Relaxed crystal structures

Rb3Mn2Br7 (I4/mmm), relaxed in r2SCAN+U:
{"group": "I4/mmm", "cell": {"a": 5.376, "c": 27.616}, "sites": [["Rb", "2a", 0, 0, 0], ["Rb", "4e", 0, 0, 0.1805], ["Mn", "4e", 0, 0, 0.4006], ["Br", "2b", 0, 0, 0.5], ["Br", "4e", 0, 0, 0.305], ["Br", "8g", 0, 0.5, 0.095]]}

Rb2MnBr6 (Fm-3m), relaxed in r2SCAN+U:
{"group": "Fm-3m", "cell": {"a": 10.474}, "sites": [["Rb", "8c", 0.25, 0.25, 0.25], ["Mn", "4a", 0, 0, 0], ["Br", "24e", 0.2373, 0, 0]]}

Rb2MnBr6 (P-3m1), relaxed in r2SCAN+U:
{"group": "P-3m1", "cell": {"a": 7.289, "c": 6.418}, "sites": [["Rb", "2d", "1/3", "2/3", 0.774], ["Mn", "1a", 0, 0, 0], ["Br", "6i", 0.1614, 0.8386, 0.2228]]}

Rb2MnBr6 (Fm-3m), relaxed in r2SCAN:
{"group": "Fm-3m", "cell": {"a": 10.454}, "sites": [["Rb", "8c", 0.25, 0.25, 0.25], ["Mn", "4a", 0, 0, 0], ["Br", "24e", 0.2352, 0, 0]]}

Rb2MnBr4 (P4/mmm), relaxed in r2SCAN+U:
{"group": "P4/mmm", "cell": {"a": 7.92, "c": 4.405}, "sites": [["Rb", "2e", 0, 0.5, 0.5], ["Mn", "1a", 0, 0, 0], ["Br", "4j", 0.2301, 0.2301, 0]]}

MnBr2 (Pnnm), relaxed in r2SCAN+U:
{"group": "Pnnm", "cell": {"a": 6.234, "b": 6.621, "c": 3.945}, "sites": [["Mn", "2a", 0, 0, 0], ["Br", "4g", 0.2678, 0.3375, 0]]}

RbMnBr3 (Cmcm), relaxed in r2SCAN+U:
{"group": "Cmcm", "cell": {"a": 4.061, "b": 14.212, "c": 10.465}, "sites": [["Rb", "4c", 0, 0.2534, 0.25], ["Mn", "4a", 0, 0, 0], ["Br", "4c", 0, 0.9493, 0.25], ["Br", "8f", 0, 0.6258, 0.0423]]}
